Relaxed structures from a DFT study of these cases:
- W on In's site with added H near the interface of amorphous Al2O3 on bixbyite In2O3(001)
- W on In's site near the interface of amorphous Al2O3 on bixbyite In2O3(001)

They can include metastable forms and reference structures, such as a clean host or a free molecule. Learned potentials proposed many of the starting structures, and made any amorphous part.

A periodic cell (Al44HIn47O138W), relaxed in r2SCAN:
231
Lattice="10.1571 0 0 0 10.1571 0 0 0 26.5713" pbc="T T T"
O 6.498 4.047 0.102
O 1.964 4.526 0.257
O 3.884 9.48 0.328
In 2.68 7.778 0.94
In 7.877 2.703 1.104
In 0.087 4.968 1.075
In 7.604 7.76 1.128
In 0.213 9.838 1.052
In 5.292 0.581 1.234
In 2.707 2.797 1.224
In 5.351 5.44 1.253
O 9.314 1.249 2.073
O 1.199 6.446 2.13
O 6.311 9.104 2.112
O 4.201 4.041 2.222
O 4.007 6.798 2.317
O 1.72 9.176 2.389
O 3.66 1.346 2.525
O 8.74 4.141 2.473
O 6.799 6.346 2.51
O 9.074 8.662 2.452
O 6.503 1.753 2.604
O 1.368 3.643 2.664
In 7.823 0.129 3.301
In 2.653 5.254 3.306
In 0.475 7.765 3.636
In 5.516 7.769 3.649
In 4.91 2.68 3.75
In 9.973 2.685 3.666
In 2.655 0.169 3.968
In 7.793 5.231 4.049
O 3.998 8.741 4.729
O 8.732 1.278 4.849
O 1.34 1.721 4.826
O 6.433 3.691 4.807
O 9.108 6.809 4.806
O 6.788 9.204 4.837
O 3.638 4.145 4.91
O 1.723 6.35 4.884
O 6.319 6.448 5.222
O 1.241 9.117 5.182
O 4.084 1.351 5.267
O 9.21 4.032 5.272
In 0.136 0.494 6.186
In 2.673 2.712 6.227
In 7.745 2.688 6.201
In 5.205 4.915 6.213
In 0.154 5.586 6.224
In 2.675 7.799 6.182
In 7.755 7.79 6.183
In 5.221 9.976 6.18
O 6.31 1.362 7.187
O 4.108 6.465 7.183
O 9.182 9.131 7.168
O 1.249 4.061 7.318
O 6.762 4.125 7.539
O 3.644 9.218 7.529
O 1.684 1.282 7.571
O 9.059 1.718 7.635
O 8.746 6.398 7.593
O 1.349 6.841 7.639
O 6.416 8.743 7.605
O 3.983 3.685 7.7
In 7.734 0.138 8.393
In 2.692 5.297 8.402
In 0.421 2.66 8.721
In 4.883 7.806 8.728
In 9.975 7.817 8.723
In 5.544 2.697 8.758
In 7.711 5.266 9.037
In 2.693 0.188 9.074
O 9.104 3.785 9.819
O 6.795 1.257 9.946
O 6.443 6.83 9.861
O 1.327 8.787 9.902
O 8.719 9.136 9.945
O 3.994 1.76 9.961
O 3.648 6.371 9.962
O 1.555 4.449 10.188
O 6.373 4.048 10.312
O 4.108 9.161 10.297
O 1.241 1.43 10.352
O 9.273 6.25 10.445
In 7.781 2.689 11.229
In 5.197 0.532 11.326
H 0.13 3.188 11.315
W 0.128 4.841 11.32
In 5.243 5.585 11.276
In 2.71 7.841 11.26
In 7.702 7.803 11.318
In 0.112 10.006 11.307
In 2.675 2.634 11.431
O 4.114 4.025 12.18
O 1.083 6.261 12.345
O 6.259 9.134 12.274
O 9.172 1.433 12.41
O 8.877 4.337 12.529
O 6.433 1.845 12.64
O 6.782 6.352 12.627
O 3.992 6.884 12.684
O 9.082 8.793 12.662
O 1.671 9.106 12.678
O 1.361 3.734 12.821
O 3.612 1.279 12.889
In 2.761 5.295 13.415
In 7.65 0.149 13.462
In 0.374 7.727 13.819
In 4.925 2.732 13.879
In 10.036 2.693 13.975
In 5.496 7.752 13.955
In 7.85 5.346 14.183
In 2.563 0.012 14.305
O 3.841 4.258 14.835
O 8.898 7.002 14.899
O 6.969 8.969 14.914
O 4.155 9.018 15.047
O 1.088 1.383 15.107
O 6.734 3.576 15.091
O 8.697 1.136 15.229
O 5.812 1.231 15.207
O 2.12 6.295 15.24
O 9.35 4.192 15.279
O 6.081 6.146 15.272
O 1.099 8.89 15.465
Al 7.254 1.999 15.802
Al 7.993 8.095 15.983
Al 4.788 0.13 16.112
Al 10.146 0.163 16.126
O 3.364 1.164 16.294
Al 6.022 4.735 16.273
Al 3.054 4.916 16.3
O 1.592 3.856 16.397
Al 0.049 4.772 16.709
Al 1.672 7.305 16.676
Al 1.932 2.079 16.753
O 9.136 9.067 16.956
O 4.633 4.08 17.136
O 0.113 6.497 17.197
O 7.475 4.868 17.389
O 7.064 7.593 17.374
O 0.639 1.074 17.551
O 7.297 2.056 17.562
O 2.848 6.115 17.635
O 5.591 9.883 17.596
O 1.466 8.497 18.035
O 9.764 3.922 18.296
Al 8.001 3.46 18.423
Al 7.598 6.308 18.413
Al 9.872 8.13 18.387
O 2.45 2.785 18.468
Al 4.175 3.189 18.575
Al 5.856 8.282 18.596
Al 6.516 0.801 18.729
O 4.141 7.986 18.98
Al 0.761 0.702 19.293
O 5.014 1.801 19.381
Al 1.091 3.593 19.352
Al 3.341 6.206 19.404
O 6.212 6.584 19.404
Al 2.607 8.716 19.364
O 8.909 6.942 19.458
O 6.82 9.396 19.617
O 9.748 9.53 19.627
O 6.93 3.907 19.72
O 4.282 4.557 19.666
O 2.464 0.271 19.766
O 7.723 1.443 20.032
O 0.304 2.197 20.171
O 1.868 4.895 20.235
O 2.106 7.327 20.308
Al 5.947 5.315 20.605
Al 8.239 9.829 20.674
Al 3.946 1.01 20.78
Al 6.502 2.563 20.919
O 4.297 6.261 21.218
Al 8.575 6.78 21.267
Al 3.711 4.24 21.433
O 3.114 2.48 21.509
Al 9.279 2.269 21.574
Al 1.664 6.166 21.646
O 5.552 1.22 21.733
O 7.316 5.673 21.735
O 5.462 3.94 21.79
O 7.907 8.368 21.804
O 3.747 9.496 21.766
O 9.177 0.539 22.018
O 10.057 6.112 22.006
O 7.772 2.95 22.101
Al 3.997 7.72 22.197
O 0.161 3.393 22.504
O 2.502 4.68 22.679
Al 1.84 2.86 22.815
O 1.5 0.976 22.928
O 2.405 7.357 22.861
Al 6.948 4.234 23.089
Al 2.941 10.154 23.196
Al 6.952 8.292 23.348
Al 0.017 0.079 23.4
Al 9.96 4.952 23.41
Al 5.743 1.185 23.48
O 5.228 7.746 23.486
O 0.113 8.572 23.941
O 6.915 10.023 23.974
O 4.117 0.924 24.111
O 6.175 2.734 24.155
O 8.436 4.664 24.171
O 6.129 5.396 24.158
O 7.958 7.365 24.431
Al 1.76 7.712 24.54
O 1.673 3.156 24.592
O 0.863 5.875 24.554
O 2.496 9.362 24.65
O 9.505 1.065 24.773
Al 4.839 6.363 24.885
Al 2.338 4.882 25.148
O 4.117 4.59 25.289
Al 7.489 5.786 25.27
Al 7.939 0.361 25.369
O 3.143 6.815 25.435
Al 9.454 7.77 25.386
Al 0.481 2.262 25.569
Al 5.28 3.28 25.567
Al 3.236 0.485 25.742
O 6.026 6.74 26.278
O 0.886 8.071 26.307
O 8.62 9.152 26.292
O 4.232 2.02 26.418
O 1.605 1.18 26.514
O 6.95 1.187 26.5
O 9.598 3.237 26.546
O 8.798 6.341 26.536

A periodic cell (Al44HIn47O138W, charge +3, net moment 1 μB), relaxed in r2SCAN:
231
Lattice="10.1571 0 0 0 10.1571 0 0 0 26.5713" pbc="T T T"
O 6.509 4.045 0.124
O 1.988 4.553 0.298
O 3.892 9.493 0.351
In 2.698 7.79 0.922
In 0.088 4.993 1.05
In 0.225 9.846 1.036
In 7.896 2.714 1.096
In 7.598 7.771 1.114
In 5.311 0.595 1.224
In 2.716 2.798 1.217
In 5.348 5.445 1.234
O 9.334 1.254 2.096
O 1.196 6.446 2.145
O 6.316 9.116 2.129
O 4.212 4.055 2.237
O 4.006 6.81 2.331
O 1.722 9.182 2.407
O 3.68 1.355 2.545
O 8.76 4.149 2.49
O 6.792 6.356 2.523
O 9.07 8.672 2.464
O 6.523 1.764 2.622
O 1.403 3.628 2.697
In 7.834 0.138 3.282
In 2.656 5.262 3.276
In 9.984 2.691 3.649
In 0.478 7.779 3.612
In 5.514 7.779 3.629
In 4.933 2.692 3.729
In 2.666 0.172 3.952
In 7.796 5.244 4.034
O 1.346 1.721 4.847
O 6.439 3.703 4.837
O 9.113 6.83 4.815
O 4.013 8.749 4.753
O 6.792 9.229 4.849
O 8.736 1.285 4.866
O 3.655 4.164 4.918
O 1.739 6.355 4.888
O 6.322 6.465 5.241
O 1.247 9.117 5.197
O 4.113 1.361 5.277
O 9.211 4.044 5.291
In 0.134 0.492 6.157
In 2.711 2.719 6.178
In 7.76 2.694 6.19
In 5.206 4.928 6.196
In 0.16 5.611 6.182
In 2.678 7.801 6.166
In 7.75 7.824 6.158
In 5.232 9.981 6.174
O 6.33 1.371 7.207
O 4.106 6.465 7.201
O 9.171 9.166 7.185
O 1.281 4.082 7.267
O 3.636 9.222 7.542
O 1.736 1.264 7.559
O 6.768 4.126 7.57
O 8.726 6.421 7.581
O 1.333 6.844 7.638
O 6.412 8.757 7.631
O 9.081 1.755 7.662
O 3.987 3.689 7.72
In 7.729 0.162 8.414
In 2.686 5.309 8.397
In 0.542 2.653 8.607
In 4.842 7.833 8.725
In 9.959 7.831 8.7
In 5.54 2.688 8.756
In 7.581 5.4 8.992
In 2.678 0.17 9.089
O 6.366 6.883 9.892
O 1.302 8.785 9.892
O 6.743 1.268 9.978
O 3.969 1.761 9.967
O 3.612 6.374 9.971
O 8.7 9.122 9.953
O 1.471 4.369 10.121
O 9.374 3.215 10.246
O 6.426 4.102 10.308
O 9.185 6.128 10.323
O 4.065 9.162 10.319
O 1.203 1.425 10.382
H 9.875 2.506 10.723
W 0.14 4.903 11.348
In 5.193 5.604 11.316
In 2.676 7.838 11.289
In 7.66 7.818 11.345
In 0.099 9.963 11.341
In 5.138 0.516 11.369
In 2.668 2.634 11.436
In 7.604 2.692 11.362
O 4.074 4.035 12.202
O 1.108 6.338 12.206
O 6.237 9.137 12.283
O 9.127 1.423 12.408
O 8.873 4.353 12.477
O 6.763 6.342 12.617
O 6.338 1.808 12.704
O 1.263 3.697 12.708
O 3.968 6.87 12.695
O 9.072 8.755 12.661
O 1.654 9.13 12.667
O 3.564 1.288 12.891
In 7.633 0.112 13.502
In 2.686 5.309 13.458
In 0.387 7.72 13.895
In 4.847 2.708 13.972
In 9.992 2.682 13.987
In 5.454 7.729 14.007
In 7.819 5.353 14.196
In 2.509 0.024 14.344
O 3.749 4.263 14.858
O 8.841 7.017 14.879
O 6.927 8.949 14.932
O 1.835 6.492 15.013
O 4.112 9.008 15.037
O 1.047 1.439 15.109
O 6.699 3.557 15.081
O 8.654 1.133 15.211
O 5.774 1.207 15.219
O 9.318 4.197 15.239
O 6.031 6.092 15.259
O 1.016 9.017 15.44
Al 7.212 1.983 15.815
Al 7.974 8.092 16.007
Al 4.754 0.1 16.128
Al 10.094 0.18 16.15
O 3.328 1.163 16.234
Al 6.064 4.718 16.319
O 1.549 3.849 16.357
Al 3.119 4.689 16.449
Al 10.152 4.745 16.71
Al 1.638 7.231 16.664
Al 1.89 2.062 16.75
O 9.1 9.069 16.978
O 4.679 3.974 17.145
O 0.077 6.462 17.179
O 7.509 4.835 17.398
O 7.041 7.538 17.363
O 2.849 6.067 17.522
O 0.621 1.069 17.567
O 7.276 2.034 17.559
O 5.57 9.853 17.598
O 1.464 8.447 17.995
O 9.761 3.877 18.287
O 2.463 2.817 18.415
Al 7.619 6.285 18.43
Al 9.868 8.135 18.404
Al 8.005 3.401 18.463
Al 4.2 3.139 18.632
Al 5.853 8.244 18.602
Al 6.509 0.769 18.736
O 4.126 7.922 18.924
Al 0.763 0.697 19.319
Al 2.611 8.7 19.326
O 5.009 1.747 19.387
Al 1.092 3.591 19.352
Al 3.318 6.182 19.396
O 6.228 6.567 19.412
O 8.923 6.937 19.463
O 6.829 9.369 19.609
O 9.76 9.523 19.634
O 2.475 0.255 19.739
O 6.915 3.895 19.721
O 4.28 4.549 19.658
O 7.724 1.44 20.008
O 0.327 2.2 20.187
O 1.862 4.924 20.178
O 2.111 7.331 20.293
Al 5.962 5.316 20.625
Al 8.244 9.825 20.68
Al 3.962 0.986 20.801
Al 6.527 2.554 20.94
O 4.304 6.252 21.216
Al 8.591 6.781 21.281
Al 3.742 4.237 21.449
O 3.131 2.477 21.499
Al 9.317 2.274 21.61
Al 1.674 6.17 21.637
O 5.574 1.214 21.743
O 7.335 5.668 21.747
O 5.481 3.936 21.801
O 7.918 8.368 21.811
O 3.759 9.494 21.771
O 9.193 0.539 22.019
O 10.074 6.113 22.016
O 7.801 2.951 22.104
Al 4.012 7.713 22.199
O 0.187 3.394 22.533
O 2.505 4.681 22.652
Al 1.868 2.863 22.828
O 1.517 0.981 22.942
O 2.419 7.355 22.859
Al 6.975 4.234 23.1
Al 2.954 10.149 23.207
Al 0.032 0.077 23.404
Al 9.986 4.96 23.422
Al 6.965 8.295 23.355
Al 5.756 1.184 23.491
O 5.24 7.738 23.494
O 0.132 8.573 23.954
O 6.925 10.022 23.989
O 4.127 0.929 24.121
O 6.198 2.731 24.168
O 8.461 4.667 24.185
O 6.146 5.387 24.179
O 7.971 7.372 24.445
Al 1.775 7.712 24.533
O 1.707 3.171 24.614
O 0.882 5.884 24.579
O 2.511 9.359 24.665
O 9.522 1.066 24.782
Al 4.858 6.379 24.884
Al 2.355 4.895 25.182
O 4.135 4.607 25.324
Al 7.513 5.791 25.268
Al 7.953 0.365 25.372
Al 9.471 7.777 25.392
O 3.158 6.827 25.453
Al 0.498 2.267 25.564
Al 5.299 3.291 25.568
Al 3.25 0.488 25.745
O 6.042 6.756 26.293
O 0.894 8.085 26.335
O 8.633 9.157 26.307
O 4.25 2.028 26.433
O 1.617 1.188 26.531
O 6.978 1.182 26.526
O 9.627 3.239 26.565
O 8.81 6.346 26.552

A periodic cell (Al44HIn47O138W, charge +2), relaxed in r2SCAN:
231
Lattice="10.1571 0 0 0 10.1571 0 0 0 26.5713" pbc="T T T"
O 6.489 4.033 0.134
O 1.973 4.547 0.287
O 3.879 9.49 0.351
In 2.684 7.785 0.935
In 0.214 9.843 1.049
In 7.88 2.706 1.107
In 0.08 4.983 1.062
In 7.593 7.766 1.122
In 5.295 0.589 1.235
In 2.705 2.799 1.222
In 5.339 5.44 1.242
O 9.318 1.25 2.099
O 6.306 9.108 2.131
O 4.196 4.05 2.244
O 1.189 6.444 2.15
O 3.998 6.803 2.335
O 1.712 9.178 2.413
O 3.661 1.351 2.547
O 8.746 4.143 2.491
O 6.787 6.349 2.522
O 9.064 8.665 2.469
O 6.503 1.753 2.629
O 1.38 3.63 2.691
In 7.822 0.13 3.299
In 2.645 5.255 3.297
In 0.469 7.771 3.633
In 5.511 7.77 3.642
In 4.907 2.684 3.748
In 9.97 2.685 3.664
In 2.65 0.172 3.969
In 7.786 5.234 4.043
O 4.002 8.741 4.75
O 6.427 3.692 4.824
O 9.106 6.812 4.82
O 8.727 1.278 4.87
O 1.332 1.721 4.853
O 3.633 4.15 4.93
O 1.724 6.35 4.898
O 6.787 9.208 4.854
O 6.315 6.452 5.239
O 1.241 9.118 5.206
O 4.08 1.353 5.289
O 9.2 4.035 5.291
In 0.131 0.498 6.189
In 2.67 2.715 6.224
In 7.744 2.689 6.202
In 5.201 4.914 6.209
In 0.151 5.592 6.215
In 2.672 7.796 6.18
In 7.748 7.793 6.18
In 5.219 9.974 6.177
O 6.31 1.361 7.194
O 4.103 6.461 7.194
O 9.177 9.135 7.179
O 1.246 4.064 7.313
O 6.754 4.122 7.548
O 3.639 9.214 7.542
O 1.684 1.29 7.596
O 8.737 6.404 7.598
O 1.341 6.841 7.647
O 6.41 8.746 7.62
O 9.062 1.719 7.656
O 3.977 3.684 7.716
In 7.73 0.139 8.39
In 2.683 5.296 8.398
In 0.432 2.669 8.726
In 4.875 7.805 8.73
In 9.963 7.813 8.723
In 5.543 2.697 8.756
In 7.706 5.266 9.037
In 2.688 0.181 9.081
O 9.091 3.767 9.812
O 6.788 1.258 9.94
O 6.435 6.831 9.862
O 1.321 8.78 9.898
O 8.719 9.138 9.945
O 3.989 1.754 9.955
O 3.637 6.374 9.957
O 1.541 4.391 10.146
O 6.367 4.05 10.309
O 4.096 9.161 10.303
O 1.238 1.413 10.363
O 9.279 6.239 10.422
In 7.768 2.688 11.227
In 5.19 0.534 11.333
H 0.12 3.166 11.306
W 0.12 4.82 11.308
In 5.237 5.587 11.278
In 2.704 7.832 11.265
In 7.705 7.8 11.323
In 0.115 9.986 11.321
In 2.673 2.636 11.425
O 4.101 4.026 12.158
O 1.103 6.252 12.29
O 6.27 9.14 12.254
O 9.162 1.426 12.384
O 8.867 4.343 12.494
O 6.421 1.849 12.624
O 6.785 6.345 12.612
O 3.998 6.876 12.668
O 9.097 8.776 12.654
O 1.678 9.099 12.667
O 1.346 3.73 12.797
O 3.606 1.277 12.862
In 2.752 5.291 13.411
In 7.646 0.144 13.469
In 0.401 7.699 13.838
In 4.915 2.72 13.894
In 10.031 2.681 13.98
In 5.498 7.738 13.961
In 7.836 5.339 14.188
In 2.562 0.009 14.314
O 3.811 4.235 14.813
O 8.894 6.996 14.866
O 6.978 8.946 14.895
O 4.165 9.017 15.011
O 1.081 1.378 15.077
O 6.718 3.569 15.076
O 8.692 1.143 15.196
O 5.824 1.208 15.173
O 9.34 4.188 15.247
O 2.085 6.314 15.196
O 6.065 6.12 15.251
O 1.095 8.905 15.444
Al 7.249 1.996 15.797
Al 8.004 8.084 15.981
Al 4.794 0.119 16.097
Al 10.151 0.157 16.122
O 3.361 1.159 16.233
Al 6.034 4.73 16.291
Al 3.052 4.884 16.3
O 1.576 3.844 16.358
Al 1.938 2.079 16.747
Al 0.03 4.754 16.702
Al 1.663 7.272 16.688
O 9.136 9.067 16.942
O 4.628 4.066 17.117
O 0.094 6.48 17.168
O 7.49 4.853 17.381
O 7.068 7.571 17.358
O 0.65 1.068 17.537
O 7.287 2.053 17.546
O 2.837 6.096 17.61
O 5.595 9.876 17.577
O 1.459 8.481 18.023
O 9.766 3.902 18.283
O 2.453 2.795 18.441
Al 8.004 3.435 18.438
Al 7.611 6.297 18.414
Al 9.865 8.145 18.396
Al 4.18 3.192 18.581
Al 5.861 8.271 18.59
Al 6.507 0.798 18.725
O 4.138 7.971 18.947
Al 0.765 0.71 19.293
O 5.006 1.793 19.367
Al 1.095 3.597 19.35
Al 3.336 6.202 19.4
O 6.222 6.584 19.398
Al 2.611 8.714 19.35
O 8.919 6.946 19.455
O 6.822 9.395 19.605
O 9.745 9.543 19.617
O 6.929 3.917 19.716
O 4.284 4.562 19.662
O 2.468 0.27 19.751
O 7.72 1.456 20.01
O 0.312 2.205 20.171
O 1.869 4.906 20.22
O 2.114 7.333 20.303
Al 5.953 5.329 20.612
Al 8.238 9.841 20.671
Al 3.951 1.011 20.781
Al 6.515 2.573 20.923
O 4.305 6.268 21.214
Al 8.584 6.789 21.271
Al 3.724 4.242 21.438
O 3.12 2.483 21.507
Al 9.301 2.282 21.59
Al 1.672 6.172 21.643
O 5.562 1.229 21.73
O 7.323 5.684 21.742
O 5.472 3.947 21.794
O 7.912 8.379 21.803
O 3.753 9.505 21.769
O 9.183 0.549 22.015
O 10.066 6.123 22.012
O 7.787 2.96 22.1
Al 4.005 7.725 22.197
O 0.177 3.402 22.52
O 2.51 4.686 22.677
Al 1.856 2.869 22.827
O 1.506 0.987 22.945
O 2.415 7.359 22.863
Al 6.96 4.241 23.092
Al 2.947 0.004 23.201
Al 6.957 8.302 23.347
Al 0.019 0.086 23.401
Al 9.974 4.965 23.415
Al 5.747 1.193 23.479
O 5.233 7.746 23.493
O 0.125 8.582 23.955
O 6.916 10.03 23.981
O 4.122 0.936 24.119
O 6.186 2.737 24.165
O 8.449 4.675 24.178
O 6.136 5.395 24.175
O 7.964 7.382 24.441
Al 1.77 7.718 24.535
O 1.685 3.17 24.612
O 0.871 5.889 24.573
O 2.508 9.364 24.659
O 9.507 1.069 24.781
Al 4.848 6.379 24.887
Al 2.344 4.893 25.17
O 4.125 4.605 25.323
Al 7.505 5.802 25.262
Al 7.939 0.365 25.372
Al 9.464 7.782 25.392
O 3.149 6.828 25.453
Al 0.483 2.266 25.569
Al 5.286 3.285 25.571
Al 3.241 0.488 25.746
O 6.035 6.751 26.294
O 0.888 8.087 26.333
O 8.623 9.159 26.308
O 4.234 2.024 26.434
O 1.604 1.186 26.531
O 6.96 1.18 26.525
O 8.802 6.348 26.548
O 9.608 3.236 26.566

A periodic cell (Al44HIn47O138W, charge +2, net moment 2 μB), relaxed in r2SCAN:
231
Lattice="10.1571 0 0 0 10.1571 0 0 0 26.5713" pbc="T T T"
O 6.51 4.051 0.111
O 1.982 4.542 0.284
O 3.893 9.49 0.341
In 2.695 7.787 0.926
In 0.224 9.844 1.038
In 7.893 2.713 1.095
In 0.091 4.985 1.058
In 7.603 7.768 1.117
In 5.308 0.591 1.224
In 2.716 2.797 1.219
In 5.354 5.446 1.24
O 9.331 1.254 2.085
O 1.202 6.448 2.135
O 6.317 9.114 2.121
O 4.213 4.051 2.227
O 4.01 6.808 2.325
O 1.726 9.181 2.396
O 3.679 1.353 2.534
O 8.755 4.148 2.481
O 6.798 6.355 2.517
O 9.075 8.671 2.456
O 6.522 1.763 2.611
O 1.394 3.636 2.683
In 7.834 0.137 3.285
In 2.66 5.261 3.282
In 0.482 7.775 3.615
In 5.519 7.778 3.634
In 4.934 2.69 3.73
In 9.984 2.69 3.652
In 2.669 0.17 3.953
In 7.799 5.242 4.038
O 4.012 8.748 4.743
O 1.351 1.72 4.833
O 6.443 3.7 4.826
O 9.114 6.827 4.806
O 6.794 9.224 4.84
O 8.74 1.284 4.856
O 3.658 4.16 4.906
O 1.738 6.355 4.879
O 6.325 6.461 5.232
O 1.249 9.116 5.186
O 4.116 1.357 5.266
O 9.216 4.041 5.28
In 0.139 0.49 6.158
In 2.714 2.715 6.18
In 7.761 2.692 6.192
In 5.209 4.925 6.198
In 0.162 5.608 6.188
In 2.681 7.8 6.168
In 7.754 7.821 6.161
In 5.234 9.98 6.178
O 6.332 1.368 7.203
O 4.109 6.465 7.193
O 9.176 9.161 7.179
O 1.284 4.079 7.264
O 1.738 1.259 7.547
O 3.641 9.22 7.535
O 6.772 4.124 7.56
O 8.734 6.417 7.575
O 1.341 6.843 7.633
O 6.418 8.753 7.623
O 9.083 1.751 7.652
O 3.991 3.685 7.709
In 7.734 0.158 8.417
In 2.692 5.306 8.4
In 0.541 2.648 8.604
In 4.851 7.828 8.724
In 9.967 7.83 8.701
In 5.542 2.686 8.757
In 7.591 5.391 8.991
In 2.683 0.169 9.086
O 6.376 6.878 9.89
O 1.31 8.783 9.897
O 6.751 1.262 9.982
O 3.975 1.757 9.968
O 3.62 6.368 9.972
O 8.706 9.118 9.955
O 1.476 4.382 10.137
O 9.378 3.22 10.25
O 6.429 4.095 10.305
O 9.191 6.128 10.331
O 4.074 9.157 10.315
O 1.204 1.428 10.376
H 9.883 2.508 10.72
In 5.202 5.598 11.31
In 2.684 7.837 11.285
In 7.67 7.81 11.343
In 0.105 9.963 11.341
In 5.148 0.508 11.364
In 2.672 2.629 11.434
In 7.608 2.69 11.366
W 0.144 4.905 11.354
O 4.088 4.026 12.208
O 1.107 6.34 12.225
O 6.24 9.126 12.292
O 9.136 1.421 12.421
O 8.88 4.347 12.493
O 6.766 6.34 12.625
O 6.348 1.795 12.716
O 1.273 3.698 12.719
O 3.973 6.87 12.699
O 9.078 8.751 12.672
O 1.657 9.121 12.683
O 3.567 1.284 12.902
In 2.696 5.305 13.445
In 7.645 0.107 13.497
In 0.394 7.709 13.892
In 4.854 2.712 13.96
In 9.998 2.683 13.987
In 5.46 7.735 13.998
In 7.826 5.353 14.195
In 2.517 0.02 14.342
O 3.764 4.275 14.858
O 8.849 7.015 14.895
O 6.927 8.959 14.941
O 1.846 6.46 15.04
O 1.049 1.427 15.119
O 6.705 3.56 15.09
O 4.114 9.003 15.055
O 8.658 1.129 15.227
O 5.766 1.221 15.24
O 9.326 4.198 15.254
O 6.04 6.106 15.27
O 1.037 8.987 15.469
Al 7.215 1.983 15.818
Al 7.972 8.095 16.008
Al 4.752 0.103 16.135
Al 10.1 0.176 16.153
O 3.325 1.156 16.263
Al 6.053 4.723 16.31
O 1.559 3.854 16.375
Al 3.109 4.735 16.425
Al 0.009 4.763 16.709
Al 1.633 7.273 16.652
Al 1.892 2.064 16.756
O 9.103 9.069 16.983
O 4.663 3.998 17.147
O 0.083 6.48 17.194
O 7.495 4.846 17.401
O 7.04 7.553 17.373
O 2.846 6.093 17.531
O 0.616 1.073 17.572
O 7.279 2.039 17.567
O 5.567 9.859 17.61
O 1.462 8.464 18.014
O 9.758 3.892 18.288
O 2.454 2.806 18.434
Al 7.611 6.293 18.43
Al 9.867 8.13 18.406
Al 8.001 3.42 18.451
Al 4.189 3.147 18.622
Al 5.849 8.253 18.606
Al 6.51 0.775 18.739
O 4.125 7.933 18.941
Al 0.758 0.697 19.318
Al 2.608 8.706 19.34
O 5.008 1.761 19.391
Al 1.085 3.591 19.351
Al 3.311 6.188 19.389
O 6.221 6.571 19.416
O 8.916 6.938 19.468
O 6.823 9.373 19.618
O 9.755 9.521 19.64
O 6.917 3.896 19.723
O 4.274 4.553 19.658
O 2.47 0.26 19.751
O 7.721 1.435 20.022
O 0.316 2.2 20.185
O 1.855 4.924 20.18
O 2.106 7.331 20.299
Al 5.956 5.315 20.622
Al 8.24 9.823 20.683
Al 3.955 0.992 20.799
Al 6.517 2.554 20.936
O 4.298 6.249 21.221
Al 8.583 6.779 21.281
Al 3.734 4.241 21.445
O 3.125 2.48 21.5
Al 9.302 2.27 21.602
Al 1.668 6.169 21.639
O 5.565 1.214 21.743
O 7.328 5.667 21.746
O 5.473 3.935 21.797
O 7.912 8.366 21.813
O 3.756 9.492 21.769
O 9.186 0.538 22.023
O 10.067 6.111 22.015
O 7.79 2.95 22.105
Al 4.006 7.712 22.199
O 0.176 3.392 22.526
O 2.495 4.681 22.65
Al 1.857 2.861 22.821
O 1.513 0.977 22.935
O 2.413 7.355 22.86
Al 6.967 4.233 23.098
Al 2.949 10.147 23.204
Al 0.029 0.076 23.404
Al 9.978 4.956 23.42
Al 6.96 8.293 23.357
Al 5.752 1.183 23.491
O 5.234 7.739 23.493
O 0.125 8.57 23.949
O 6.921 10.021 23.986
O 4.123 0.925 24.117
O 6.191 2.732 24.163
O 8.454 4.664 24.182
O 6.141 5.39 24.172
O 7.966 7.367 24.442
Al 1.77 7.711 24.537
O 1.698 3.167 24.604
O 0.877 5.88 24.572
O 2.504 9.36 24.662
O 9.52 1.065 24.779
Al 4.852 6.374 24.884
Al 2.349 4.89 25.172
O 4.128 4.602 25.305
Al 7.505 5.786 25.272
Al 7.951 0.364 25.37
O 3.153 6.824 25.448
Al 9.465 7.773 25.39
Al 0.495 2.266 25.564
Al 5.293 3.291 25.565
Al 3.247 0.487 25.743
O 6.037 6.752 26.288
O 0.891 8.08 26.325
O 8.63 9.156 26.301
O 4.246 2.027 26.426
O 1.616 1.186 26.524
O 6.972 1.186 26.515
O 8.807 6.344 26.548
O 9.621 3.24 26.555
